Relaxed structures: amorphous SiO2/HfO2 with an oxide layer of 50% Na and 50% W

Each slab has the added oxide between SiO2 below and HfO2 above. Learned potentials melted, quenched and relaxed it. DFT then relaxed only its middle, for up to 12 steps.

A slab (Hf24Na4O110Si24W4), relaxed in r2SCAN:
166
Lattice="10.5 0 0 0 10.5 0 0 0 30" pbc="T T F"
O 4.412 6.795 5.484
O 7.144 5.593 5.585
O 6.762 8.245 5.623
O 9.366 8.758 5.632
O 7.743 0.365 5.818
O 1.712 7.989 5.814
O 1.966 5.513 6.02
Si 6.051 6.814 5.999
O 9.973 4.476 6.066
Si 2.872 6.86 6.204
Si 7.913 9.271 6.212
O 7.751 3.126 6.363
Si 8.308 4.665 6.389
O 5.55 1.588 6.493
Si 0.274 8.526 6.452
Si 7.18 1.645 6.693
Si 0.908 4.649 6.926
O 0.64 10.018 6.943
O 3.124 0.401 7.044
O 1.903 3.441 7.449
Si 4.538 0.977 7.611
O 5.881 6.712 7.611
O 10.245 7.582 7.652
O 8.402 5.485 7.786
O 3.268 7.054 7.782
Si 1.796 0.036 7.914
O 7.734 9.245 7.861
O 4.245 4.676 7.986
O 7.498 1.3 8.271
O 0.429 5.288 8.358
Si 4.544 6.226 8.369
Si 9.655 6.299 8.437
Si 3.195 3.532 8.461
O 5.365 10.351 8.462
O 4.045 2.17 8.569
O 1.057 1.199 8.809
Si 6.973 10.341 8.82
O 2.264 9.379 8.96
O 4.044 6.831 9.83
O 2.832 4.091 9.931
O 9.153 6.707 9.88
Si 3.054 8.245 9.9
O 6.53 5.666 9.971
Si 0.549 1.568 10.349
O 7.122 9.867 10.342
O 9.832 2.677 10.439
Si 7.828 6.147 10.691
O 4.175 9.033 10.789
O 1.846 7.839 10.935
O 0.055 0.247 11.142
Na 4.933 5.003 11.152
O 1.738 2.258 11.283
Si 2.047 3.867 11.316
O 0.652 4.657 11.446
O 8.486 4.859 11.527
Si 9.733 3.864 11.599
O 7.564 7.462 11.653
Si 7.251 9.036 11.755
Si 4.424 8.487 12.306
O 3.061 4.506 12.435
Si 1.704 8.147 12.527
O 8.437 9.84 12.491
O 4.348 6.83 12.649
Si 9.994 10.204 12.574
O 5.873 9.113 12.663
O 0.35 8.884 12.952
O 3.042 8.956 13.035
O 9.725 3.191 13.08
Si 3.148 5.897 13.322
O 1.745 6.706 13.281
O 10.211 0.747 13.794
Si 10.203 2.279 14.319
O 4.095 2.348 14.924
O 3.411 5.531 14.854
O 2.413 0.113 14.954
O 1.182 2.667 14.959
O 8.088 9.578 15.207
Na 6.198 2.403 15.728
O 9.314 2.526 15.652
W 2.746 1.594 15.75
O 6.071 5.606 15.957
Na 0.5 9.708 16.231
O 0.57 5.165 16.263
Hf 2.562 5.645 16.593
O 8.956 7.496 16.551
W 7.599 9.523 16.84
O 6.804 0.611 17.024
Hf 0.22 3.081 17.04
O 1.233 7.395 17.012
O 6.354 8.061 17.048
O 1.117 1.253 17.128
O 2.381 3.666 17.12
O 3.817 7.305 17.213
O 3.628 1.016 17.277
W 10.136 6.514 17.337
W 5.536 6.41 17.351
O 9.219 4.831 17.638
O 4.302 5.011 17.888
O 9.05 10.018 17.851
O 9.256 2.468 18.607
O 1.471 9.485 18.644
O 6.731 5.765 18.741
Hf 2.37 0.763 18.862
O 1.949 5.832 18.91
O 6.752 2.657 19.011
Hf 2.71 8.027 19.026
Hf 7.875 0.862 19.13
O 1.262 2.747 19.05
O 9.948 6.874 19.141
O 6.895 9.569 19.083
Hf 2.942 3.984 19.205
Hf 8.168 4.149 19.182
O 3.79 9.764 19.616
O 3.83 2.167 19.681
O 4.6 7.416 19.796
Na 10.453 9.426 20.417
O 9.672 4.342 20.492
O 4.451 4.495 20.534
Hf 0.637 5.89 20.543
Hf 5.588 9.325 20.462
O 9.186 0.87 20.611
Hf 0.055 2.323 20.603
Hf 5.492 2.676 20.587
Hf 5.774 6.044 20.603
O 6.421 0.803 20.889
O 1.524 0.939 20.887
O 1.715 7.617 20.863
O 1.761 4.279 21.021
O 6.972 4.299 21
O 6.802 7.738 21.101
O 0.426 2.529 22.646
O 0.425 6.028 22.646
O 0.425 9.529 22.646
O 5.672 2.531 22.67
O 5.671 6.03 22.669
O 5.671 9.529 22.669
O 2.954 2.523 22.855
O 8.199 2.532 22.853
O 2.953 6.025 22.852
O 8.198 6.029 22.854
O 2.954 9.525 22.855
O 8.197 9.53 22.856
Hf 1.84 0.774 23.134
Hf 1.839 4.274 23.131
Hf 1.839 7.775 23.131
Hf 7.084 0.781 23.151
Hf 7.084 4.28 23.152
Hf 7.084 7.779 23.151
Hf 9.676 2.529 24.233
Hf 9.676 6.028 24.233
Hf 9.675 9.528 24.233
Hf 4.419 2.523 24.253
Hf 4.418 6.024 24.25
Hf 4.42 9.524 24.253
O 0.467 0.779 24.601
O 5.714 0.778 24.625
O 0.47 4.276 24.602
O 5.715 4.278 24.627
O 0.469 7.779 24.6
O 5.715 7.775 24.626
O 3.271 0.774 24.674
O 8.528 0.782 24.668
O 3.272 4.274 24.669
O 8.53 4.281 24.669
O 3.271 7.773 24.669
O 8.53 7.779 24.668

A slab (Hf24Na4O110Si24W4), relaxed in r2SCAN:
166
Lattice="10.5 0 0 0 10.5 0 0 0 29" pbc="T T F"
O 4.008 6.889 5.151
O 0.987 2.714 5.289
O 1.86 5.415 5.277
O 1.375 8.033 5.335
O 0.278 0.039 5.481
O 5.607 4.732 5.521
O 6.736 7.254 5.535
Si 2.464 6.873 5.747
O 9.162 8.438 5.689
Si 5.41 6.345 5.845
O 5.872 1.86 5.872
Si 0.933 4.253 5.91
O 9.908 4.815 6.016
Si 0.179 8.973 5.988
Si 1.073 1.298 6.14
O 6.916 9.828 6.134
Si 6.163 3.413 6.338
Si 7.649 8.38 6.326
O 2.594 0.757 6.361
O 7.766 3.491 6.357
Si 6.219 0.589 6.869
Si 8.824 4.387 7.156
O 1.383 4.031 7.44
O 5.21 6.527 7.443
O 2.664 7.051 7.367
O 4.829 0.07 7.565
O 0.377 8.959 7.586
O 0.527 1.597 7.67
Si 3.307 0.58 7.816
O 5.564 3.476 7.839
O 8.032 5.595 7.836
O 7.77 8.082 7.937
O 7.292 1.156 7.981
Si 3.836 6.4 8.294
O 3.392 2.081 8.439
Si 0.557 3.048 8.418
O 9.531 3.603 8.396
O 3.46 4.846 8.417
Si 4.21 3.451 8.703
O 2.446 10.055 8.779
Si 7.94 6.79 8.88
Si 1.186 9.078 8.994
O 9.044 0.373 9.446
Si 7.645 1.154 9.582
O 4.136 7.22 9.626
O 1.398 7.563 9.558
O 9.322 6.944 9.671
O 1.191 2.824 9.867
O 6.722 6.44 9.873
O 4.575 3.494 10.309
O 6.569 0.232 10.422
O 0.685 5.253 10.352
Si 0.249 6.78 10.376
O 0.477 9.636 10.36
Si 5.381 6.932 10.627
O 8.043 2.377 10.657
Si 9.561 10.199 10.798
Si 1.074 3.885 11.087
O 5.783 8.32 11.303
O 8.425 9.109 11.272
Si 6.832 9.53 11.508
O 4.779 5.79 11.598
Si 4.124 4.294 11.662
O 2.504 4.114 11.794
O 0.07 7.247 11.929
O 9.708 0.819 11.976
Si 9.048 2.353 12.011
O 10.316 3.392 11.959
O 7.97 6.164 12.912
O 4.761 3.731 13.038
O 6.662 9.889 13.044
O 8.303 2.652 13.399
W 9.42 7 13.387
O 2.598 0.442 13.678
O 1.875 8.317 13.849
Na 0.438 10.154 13.796
Na 6.703 1.285 14.024
Na 7.039 4.509 14.04
O 3.078 5.808 14.066
O 8.809 8.485 14.202
O 4.776 8.099 14.545
Si 4.377 3.406 14.602
O 10.236 6.056 14.571
O 4.788 1.829 14.7
W 3.08 7.412 14.715
Hf 6.733 8.752 14.774
O 9.221 0.642 14.88
O 10.463 3.257 14.986
O 2.824 3.126 15.051
W 3.008 1.141 15.192
W 9.162 2.261 15.51
O 5.285 4.247 15.608
Na 1.342 4.79 15.764
O 6.636 10.296 15.892
O 7.545 3.054 15.952
O 1.371 0.944 16.085
O 7.001 7.329 16.134
O 3.901 10.481 16.211
O 2.325 7.149 16.371
O 9.636 1.882 17.355
Hf 6.129 3.584 17.413
O 4.638 2.147 17.522
Hf 5.655 0.21 17.576
O 10.444 5.784 17.598
O 10.037 8.975 17.615
O 4.777 8.742 17.669
Hf 0.648 0.338 17.855
O 5.369 5.511 17.877
Hf 6.258 7.373 17.927
Hf 0.978 7.457 17.91
O 1.958 9.334 18.261
O 6.963 1.703 18.355
O 7.85 4.108 18.512
O 7.075 9.397 18.5
O 2.68 4.022 18.654
O 1.797 1.365 18.991
O 7.881 7.003 19.041
Hf 9.252 5.455 19.117
O 2.514 7 19.142
Hf 8.711 2.24 19.168
Hf 3.505 2.274 19.204
Hf 8.818 8.885 19.216
Hf 3.859 5.437 19.256
Hf 3.607 8.846 19.26
O 4.554 0.237 19.525
O 9.726 0.33 19.548
O 10.289 7.34 19.72
O 5.001 3.722 19.766
O 10.065 3.699 19.755
O 4.982 7.302 19.773
O 8.943 5.522 21.348
O 8.939 9.03 21.349
O 3.689 2.017 21.363
O 8.939 2.02 21.351
O 3.689 5.516 21.363
O 3.685 9.024 21.363
O 6.217 5.521 21.549
O 6.215 9.021 21.55
O 0.971 2.021 21.554
O 6.217 2.018 21.557
O 0.971 5.518 21.55
O 0.968 9.022 21.556
Hf 5.1 0.27 21.846
Hf 10.354 0.273 21.836
Hf 5.104 3.769 21.843
Hf 10.356 3.769 21.834
Hf 5.102 7.27 21.843
Hf 10.358 7.27 21.832
Hf 2.44 2.018 22.949
Hf 7.694 2.019 22.939
Hf 2.439 5.515 22.947
Hf 7.693 5.521 22.933
Hf 2.438 9.019 22.949
Hf 7.692 9.021 22.935
O 3.736 0.269 23.324
O 8.988 0.273 23.312
O 3.737 3.765 23.319
O 8.987 3.771 23.304
O 3.737 7.268 23.319
O 8.99 7.273 23.301
O 1.293 0.271 23.37
O 6.547 0.268 23.368
O 1.292 3.77 23.37
O 6.548 3.773 23.364
O 1.295 7.267 23.364
O 6.549 7.272 23.363

A slab (Hf24Na4O110Si24W4), relaxed in r2SCAN:
166
Lattice="10.5 0 0 0 10.5 0 0 0 30" pbc="T T F"
O 7.545 0.778 5.455
O 10.329 0.141 5.571
O 1.851 8.677 5.682
O 4.796 1.503 5.798
O 2.276 0.732 5.948
O 2.401 5.958 5.9
O 6.737 3.185 5.966
Si 8.825 0.057 6.183
Si 6.364 1.635 6.211
O 4.416 7.71 6.184
O 8.548 8.969 6.178
Si 2.773 7.508 6.336
Si 1.202 10.078 6.276
O 6.147 5.694 6.378
O 2.776 3.269 6.458
Si 3.366 1.736 6.565
O 0.393 4.509 6.914
Si 2.027 4.667 6.868
Si 6.69 4.343 7.079
O 9.346 6.672 7.119
Si 5.548 6.995 7.14
Si 8.456 7.984 7.444
O 8.212 4.478 7.622
O 8.913 0.657 7.715
Si 9.656 5.201 7.73
O 6.854 7.806 7.652
O 6.475 1.238 7.794
O 2.497 7.604 7.935
O 0.888 9.844 7.866
O 3.584 1.217 8.081
O 5.593 3.934 8.221
O 2.55 5.073 8.356
O 4.798 6.534 8.5
O 9.142 8.653 8.748
Si 7.773 1.135 8.777
Si 3.217 6.475 8.846
Si 0.05 9.358 9.168
O 10.115 5.268 9.277
O 8.229 2.525 9.459
Si 3.632 1.542 9.621
Si 5.279 3.84 9.838
O 2.369 2.514 9.923
O 7.283 0.199 10.01
O 5.034 2.246 10.036
O 1.145 8.545 10.165
O 10.13 0.022 10.254
O 2.95 6.727 10.374
O 3.579 0.2 10.457
O 6.639 4.375 10.539
O 3.953 4.417 10.623
Si 7.809 3.287 10.841
Si 10.225 5.054 10.863
Si 2.531 3.664 11.06
O 1.254 4.641 11.147
Si 2.297 7.935 11.18
O 9.16 3.956 11.402
Si 7.077 0.599 11.585
O 9.835 6.442 11.604
O 7.118 2.213 11.823
O 3.581 8.687 11.804
Si 4.086 10.212 11.919
Si 9.998 10.46 11.888
O 5.693 10.426 12.104
O 8.457 0.203 12.345
O 0.583 0.977 12.545
O 2.543 2.881 12.466
O 1.614 7.303 12.533
O 10.183 8.97 12.481
Si 0.003 7.426 12.689
O 3.202 0.437 13.043
Si 2.007 1.534 13.23
O 10.106 7.005 14.197
O 1.71 1.783 14.776
Na 2.717 6.906 14.806
O 4.284 2.756 14.869
O 4.217 8.601 14.897
O 0.059 4.289 15.079
Na 9.929 2.002 15.205
O 7.667 5.642 15.193
O 7.666 8.281 15.225
W 8.802 6.92 15.533
W 3.328 2.15 16.158
O 3.24 0.317 16.28
O 5.944 10.193 16.393
W 4.364 9.14 16.537
O 1.779 5.913 16.606
O 8.91 0.614 16.668
W 0.527 4.51 16.735
O 2.099 3.357 16.822
Na 6.857 4.238 16.824
O 9.425 8.179 16.924
Hf 7.778 9.559 16.938
Na 0.897 9.669 16.886
O 9.477 5.797 16.995
O 2.74 8.341 17.181
O 5.292 7.739 17.292
O 4.549 2.376 17.519
O 10.125 3.073 17.503
O 7.377 2.741 18.543
Hf 2.311 6.743 18.492
Hf 9.191 1.565 18.643
O 4.044 5.446 18.645
O 7.557 8.111 18.626
O 4.508 10.327 18.552
O 7.464 0.206 18.724
O 0.253 0.313 18.675
O 0.604 5.331 18.722
O 7.341 5.562 18.761
Hf 5.75 1.471 18.921
Hf 9.326 6.872 19.01
O 0.737 7.911 19.121
Hf 5.669 6.877 19.154
O 3.668 7.754 19.607
O 2.248 3.108 20.077
O 9.368 3.074 20.121
O 5.51 3.051 20.181
Hf 7.453 4.15 20.159
Hf 0.394 9.639 20.237
Hf 3.853 4.286 20.291
Hf 7.538 9.423 20.336
Hf 4.082 9.531 20.311
Hf 0.605 4.148 20.355
O 9.223 8.319 20.473
O 5.862 8.313 20.558
O 5.762 0.394 20.743
O 9.182 0.376 20.71
O 9.215 5.603 20.651
O 2.25 10.358 20.721
O 5.723 5.533 20.769
O 2.219 5.62 20.751
O 0.484 4.415 22.407
O 3.985 4.415 22.404
O 7.488 4.417 22.402
O 0.477 9.666 22.399
O 3.986 9.665 22.399
O 7.496 9.667 22.399
O 0.484 1.694 22.594
O 3.986 1.69 22.595
O 7.487 1.693 22.591
O 0.483 6.941 22.595
O 3.984 6.94 22.596
O 7.485 6.943 22.591
Hf 2.232 0.579 22.883
Hf 5.738 0.578 22.881
Hf 9.235 0.574 22.884
Hf 2.232 5.826 22.889
Hf 5.735 5.827 22.886
Hf 9.233 5.824 22.887
Hf 0.484 3.159 23.989
Hf 3.986 3.162 23.986
Hf 7.487 3.16 23.985
Hf 0.482 8.413 23.983
Hf 3.985 8.412 23.983
Hf 7.487 8.412 23.982
O 2.235 2.013 24.41
O 5.736 2.013 24.409
O 9.235 2.009 24.412
O 2.235 4.455 24.362
O 5.737 4.454 24.357
O 9.231 4.452 24.361
O 2.233 7.266 24.411
O 5.735 7.265 24.41
O 9.232 7.261 24.411
O 2.231 9.706 24.351
O 5.737 9.705 24.351
O 9.236 9.704 24.362

A slab (Hf24Na4O110Si24W4), relaxed in r2SCAN:
166
Lattice="10.5 0 0 0 10.5 0 0 0 29" pbc="T T F"
O 3.939 5.173 5.243
O 6.318 6.711 5.22
O 8.316 8.392 5.399
O 9.181 1.003 5.54
O 1.421 1.264 5.474
O 1.202 4.577 5.538
O 3.978 0.631 5.675
O 8.992 4.563 5.737
O 10.44 6.802 5.746
O 5.67 9.144 5.707
O 0.269 9.429 5.675
O 6.534 1.057 5.899
Si 5.37 5.598 5.912
Si 6.825 8.054 5.981
Si 0.126 0.5 6.058
O 6.305 4.277 6.068
Si 2.709 4.539 6.131
Si 9.786 8.22 6.105
Si 10.389 5.257 6.219
Si 5.329 0.082 6.349
Si 2.78 1.459 6.343
O 3.137 3.019 6.428
Si 7.97 1.132 6.622
Si 7.769 4.099 6.727
O 8.038 2.604 7.257
O 4.993 6.322 7.312
O 2.613 5.385 7.515
O 7.034 8.044 7.61
O 0.086 0.824 7.67
O 9.595 8.329 7.72
O 8.042 10.459 7.734
O 2.591 0.856 7.844
O 10.423 5.112 7.854
O 5.168 0.045 7.972
O 7.86 4.992 8.076
Si 8.206 8.943 8.299
Si 3.793 6.082 8.356
Si 1.27 0.757 8.771
Si 9.235 4.966 8.946
O 3.229 7.433 9.054
Si 5.057 0.104 9.545
O 4.327 5.102 9.528
O 1.185 2.115 9.617
O 1.291 9.932 9.656
O 9.473 3.618 9.792
O 8.06 9.085 9.897
O 9.138 6.149 10.039
O 4.402 9.367 10.296
O 5.5 1.233 10.473
Si 10.298 2.397 10.469
Si 3.511 7.998 10.549
O 6.629 5.864 10.585
O 9.429 1.115 10.658
Si 5.102 5.536 10.887
Si 1.119 9.613 11.243
Si 8.093 6.072 11.312
Na 7.464 1.813 11.39
O 4.368 6.921 11.383
O 2.242 8.436 11.43
Si 8.561 9.019 11.461
O 10.169 9.072 11.621
O 0.504 2.883 11.9
O 4.966 4.345 11.966
O 8.087 7.567 11.979
O 1.64 0.385 12.116
O 3.156 2.423 12.411
O 8.3 5.071 12.485
O 7.742 9.998 12.486
Na 4.384 0.378 12.645
Si 1.599 1.934 12.634
Si 3.97 3.692 13.057
O 7.681 2.6 13.547
Na 9.689 3.894 13.559
O 2.939 4.784 13.565
Na 7.368 6.494 14.047
Si 7.117 9.814 14.02
O 6.115 0.613 14.178
O 1.269 2.002 14.187
O 4.907 3.055 14.242
O 1.268 7.138 14.223
O 6.103 8.556 14.179
W 6.568 2.427 14.84
W 2.242 5.951 14.947
O 3.955 6.766 14.99
O 0.912 4.5 15.131
O 8.243 9.777 15.17
O 9.515 2.669 15.579
Hf 4.806 8.399 15.787
O 3.576 9.877 15.758
W 0.827 2.739 15.898
O 7.072 3.813 15.899
O 7.782 6.658 16.213
O 7.145 1.425 16.404
O 2.622 3.147 16.429
O 1.116 1.004 16.569
O 2.168 6.204 16.737
O 6.312 8.92 17.093
Hf 7.983 10.111 17.152
Hf 2.715 0.122 17.414
Hf 8.398 2.972 17.372
O 10.13 5.947 17.512
O 0.098 3.33 17.678
O 4.45 1.343 17.823
W 8.486 6.65 17.784
O 4.144 7.981 17.763
O 9.122 8.479 17.933
O 9.127 1.143 17.978
O 4.687 4.828 17.965
Hf 3.431 3.119 18.238
O 1.614 9.302 18.308
O 8.04 4.82 18.355
Hf 3.182 6.322 18.492
O 2.108 1.62 18.886
O 6.891 2.822 18.856
O 2.199 4.47 19.025
O 6.946 6.845 18.979
Hf 5.623 8.499 19.138
O 6.966 10.217 19.053
Hf 0.17 1.483 19.303
Hf 0.291 4.968 19.275
Hf 5.727 1.244 19.419
Hf 6.122 4.785 19.355
Hf 0.25 8.384 19.385
O 1.555 6.796 19.492
O 4.485 10.064 19.845
O 4.655 3.134 19.925
O 9.831 3.201 19.938
O 4.618 6.636 19.91
O 9.573 6.642 19.858
O 10.002 10.178 19.939
O 0.483 1.395 21.512
O 5.734 1.395 21.514
O 0.484 4.904 21.51
O 5.734 4.9 21.514
O 0.485 8.402 21.511
O 5.734 8.401 21.514
O 3.206 1.405 21.708
O 8.456 1.406 21.707
O 3.207 4.904 21.709
O 8.455 4.904 21.706
O 3.206 8.403 21.707
O 8.458 8.403 21.707
Hf 4.321 3.155 22
Hf 9.569 3.156 21.997
Hf 4.322 6.655 21.997
Hf 9.572 6.654 21.995
Hf 4.322 10.154 21.997
Hf 9.572 10.154 21.995
Hf 1.736 1.401 23.096
Hf 6.986 1.402 23.098
Hf 1.735 4.903 23.096
Hf 6.987 4.903 23.098
Hf 1.736 8.402 23.096
Hf 6.988 8.402 23.097
O 0.443 3.155 23.466
O 2.884 3.153 23.524
O 5.693 3.153 23.472
O 8.134 3.155 23.524
O 0.442 6.655 23.468
O 2.884 6.653 23.522
O 5.693 6.657 23.47
O 8.135 6.652 23.522
O 0.443 10.154 23.468
O 2.883 10.153 23.521
O 5.694 10.155 23.47
O 8.134 10.153 23.52

A slab (Hf24Na4O110Si24W4), relaxed in r2SCAN:
166
Lattice="10.5 0 0 0 10.5 0 0 0 30" pbc="T T F"
O 1.486 5.811 5.445
O 1.448 0.438 5.739
O 2.027 2.975 5.701
O 0.643 8.482 5.801
O 9.312 0.175 6.12
O 3.98 1.221 6.116
O 10.128 4.132 6.198
Si 1.259 4.335 6.158
O 6.756 0.891 6.282
Si 2.407 1.551 6.435
Si 1.515 7.2 6.354
O 5.111 9.277 6.362
Si 0.287 9.986 6.361
O 3.102 7.544 6.568
Si 5.26 0.381 6.687
Si 8.188 0.898 7.094
Si 4.492 8.036 7.246
O 8.543 2.497 7.42
O 7.865 5.227 7.375
O 5.612 6.841 7.441
Si 9.067 4.085 7.453
O 1.867 4.511 7.661
O 0.76 6.857 7.76
O 0.387 9.993 7.984
O 2.063 1.444 8.065
Si 6.961 6.324 8.24
O 5.217 0.581 8.287
O 8.077 10.421 8.439
Si 0.943 5.465 8.581
O 10.018 4.666 8.704
O 7.754 7.709 8.673
O 4.125 8.691 8.703
Si 0.948 0.635 8.985
Si 7.759 9.152 9.402
Si 4.861 9.972 9.396
O 10.417 1.725 9.635
O 6.71 5.488 9.603
O 1.434 5.935 10
O 6.266 9.405 10.055
O 8.261 3.275 10.204
O 1.513 10.187 10.178
O 4.088 0.205 10.571
O 8.843 9.032 10.583
Si 7.065 4.308 10.681
Si 9.64 2.592 10.813
O 5.611 3.58 10.876
O 3.522 5.29 11.223
Si 2.212 6.266 11.355
O 0.209 3.613 11.51
O 2.412 7.914 11.457
Si 1.68 9.396 11.577
O 3.48 2.519 11.839
Si 4.311 3.956 11.774
Si 3.763 0.92 11.983
O 9.2 1.585 11.98
O 7.534 4.894 12.076
Si 9.178 8.893 12.166
O 0.264 9.215 12.337
O 2.51 10.484 12.52
O 1.296 5.778 12.585
Na 6.076 8.951 12.616
O 8.835 7.465 12.801
O 5.037 0.643 12.937
Si 0.491 4.391 12.929
O 8.212 9.96 12.927
O 4.714 4.417 13.261
O 6.089 6.831 13.282
Si 8.645 1.008 13.394
O 7.221 1.806 13.748
O 9.646 4.714 13.703
Hf 8.008 5.916 13.661
O 1.548 3.541 13.888
Si 5.114 5.81 14.053
O 9.614 0.937 14.618
Na 1.263 0.319 14.728
W 5.745 1.102 14.699
O 3.799 6.482 14.693
O 6.207 5.184 15.141
O 6.539 10.194 15.245
O 3.928 0.776 15.26
Si 2.048 3.707 15.418
O 8.745 6.087 15.738
O 3.664 3.637 15.802
O 5.798 2.293 16.108
O 1.494 5.091 16.052
O 1.496 8.346 16.07
O 1.697 2.345 16.262
Hf 2.672 6.637 16.366
Na 8.67 10.344 16.427
O 5.675 8.238 16.668
O 9.803 3.451 16.805
Hf 5.367 4.418 16.862
Hf 3.718 1.797 16.974
O 0.432 0.093 17.147
W 8.947 4.981 17.098
O 4.168 5.816 17.42
O 7.31 4.511 17.598
W 0.827 8.917 17.713
O 9.508 8.381 17.82
O 4.531 0.054 17.993
Hf 0.425 2.069 18
W 5.735 9.072 18.148
O 1.858 7.079 18.207
O 7.181 10.194 18.216
O 4.792 3.11 18.38
O 9.625 5.795 18.538
O 2.429 1.595 18.568
O 2.288 9.521 18.607
O 9.252 1.382 18.781
O 6.879 7.875 19.296
O 4.47 8.146 19.264
O 0.608 3.495 19.369
Na 2.76 4.526 19.457
Hf 9.003 7.926 19.811
O 0.389 8.622 19.78
Hf 3.694 0.698 19.929
Hf 7.77 0.826 19.924
O 5.716 1.11 19.995
O 5.855 5.152 19.99
Hf 2.269 7.817 20.073
Hf 5.579 3.246 20.405
Hf 10.212 4.886 20.436
O 1.039 6.155 20.628
Hf 5.469 6.95 20.567
O 7.606 2.707 20.732
O 3.642 2.576 20.792
O 8.599 6.174 20.806
O 3.548 6.319 20.789
O 8.367 9.595 20.759
O 3.133 9.567 20.907
O 4.623 0.824 22.447
O 9.869 0.834 22.435
O 4.626 4.327 22.445
O 9.871 4.331 22.439
O 9.874 7.828 22.44
O 4.627 7.819 22.45
O 2.096 0.819 22.631
O 7.342 0.834 22.639
O 2.096 4.319 22.633
O 7.344 4.336 22.644
O 2.1 7.818 22.638
O 7.345 7.831 22.642
Hf 3.212 2.571 22.925
Hf 8.458 2.584 22.924
Hf 3.214 6.067 22.928
Hf 8.46 6.083 22.928
Hf 3.212 9.57 22.93
Hf 8.457 9.583 22.922
Hf 0.622 0.822 24.019
Hf 5.874 0.829 24.033
Hf 0.624 4.32 24.023
Hf 5.873 4.329 24.035
Hf 0.625 7.82 24.024
Hf 5.875 7.827 24.037
O 1.772 2.568 24.446
O 4.58 2.579 24.402
O 9.83 2.579 24.395
O 1.769 6.067 24.447
O 4.576 6.071 24.41
O 9.828 6.077 24.401
O 1.767 9.569 24.447
O 4.576 9.576 24.409
O 9.827 9.583 24.393
O 7.022 2.58 24.455
O 7.022 6.083 24.461
O 7.019 9.581 24.452
